Relaxed crystal structures

CaV(BO3)2 (P-1), relaxed in r2SCAN:
{"group": "P-1", "cell": {"a": 4.742, "b": 4.758, "c": 5.85, "alpha": 66.33, "beta": 89.93, "gamma": 61}, "sites": [["Ca", "1a", 0, 0, 0], ["V", "1f", 0.5, 0, 0.5], ["B", "2i", 0.2358, 0.523, 0.7106], ["O", "2i", 0.0679, 0.4364, 0.2796], ["O", "2i", 0.29, 0.7838, 0.7131], ["O", "2i", 0.4988, 0.7872, 0.278]]}

CaNbVO6 (Cm), relaxed in r2SCAN:
{"group": "Cm", "cell": {"a": 9.633, "b": 3.706, "c": 7.175, "beta": 114.34}, "sites": [["Ca", "2a", 0, 0, 0], ["V", "2a", 0.1855, 0, 0.6387], ["Nb", "2a", 0.8213, 0, 0.3738], ["O", "2a", 0.0316, 0, 0.6926], ["O", "2a", 0.3309, 0, 0.8674], ["O", "2a", 0.3063, 0, 0.4519], ["O", "2a", 0.9876, 0, 0.3137], ["O", "2a", 0.6636, 0, 0.1225], ["O", "2a", 0.7001, 0, 0.5801]]}

CaVSbO6 (P3), relaxed in r2SCAN:
{"group": "P3", "cell": {"a": 5.12, "c": 5.003}, "sites": [["Ca", "1a", 0, 0, 0], ["Sb", "1b", "1/3", "2/3", 0.4838], ["V", "1c", "2/3", "1/3", 0.5098], ["O", "3d", 0.3826, 0.0166, 0.2814], ["O", "3d", 0.9884, 0.6178, 0.7073]]}

NaCaV2O6 (C2/m), relaxed in r2SCAN:
{"group": "C2/m", "cell": {"a": 10.736, "b": 3.731, "c": 6.876, "beta": 103.91}, "sites": [["Na", "2a", 0, 0, 0], ["Ca", "2d", 0, 0.5, 0.5], ["V", "4i", 0.2636, 0, 0.8269], ["O", "4i", 0.1297, 0, 0.6366], ["O", "4i", 0.2344, 0, 0.0946], ["O", "4i", 0.4113, 0, 0.7796]]}

CaTiVO5 (Pmn21), relaxed in r2SCAN:
{"group": "Pmn2_1", "cell": {"a": 3.589, "b": 4.908, "c": 11.468}, "sites": [["Ca", "2a", 0, 0.1451, 0.75], ["V", "2a", 0, 0.391, 0.4056], ["Ti", "2a", 0, 0.3929, 0.1005], ["O", "2a", 0, 0.0622, 0.3798], ["O", "2a", 0, 0.0506, 0.1312], ["O", "2a", 0, 0.4676, 0.5756], ["O", "2a", 0, 0.4624, 0.9243], ["O", "2a", 0, 0.5406, 0.2522]]}

CaV2O5 (Cmcm), relaxed in r2SCAN:
{"group": "Cmcm", "cell": {"a": 3.741, "b": 11.026, "c": 11.149}, "sites": [["Ca", "4c", 0, 0.8985, 0.25], ["V", "8f", 0, 0.2032, 0.0962], ["O", "8f", 0, 0.0578, 0.1178], ["O", "8f", 0, 0.2393, 0.5748], ["O", "4c", 0, 0.2873, 0.25]]}

CaVMoO6 (Cm), relaxed in r2SCAN:
{"group": "Cm", "cell": {"a": 9.511, "b": 3.746, "c": 7.1, "beta": 114.23}, "sites": [["Ca", "2a", 0, 0, 0], ["V", "2a", 0.1879, 0, 0.6493], ["Mo", "2a", 0.8217, 0, 0.3941], ["O", "2a", 0.0158, 0, 0.6849], ["O", "2a", 0.3318, 0, 0.8836], ["O", "2a", 0.2953, 0, 0.444], ["O", "2a", 0.9738, 0, 0.3141], ["O", "2a", 0.6604, 0, 0.1455], ["O", "2a", 0.7017, 0, 0.5862]]}
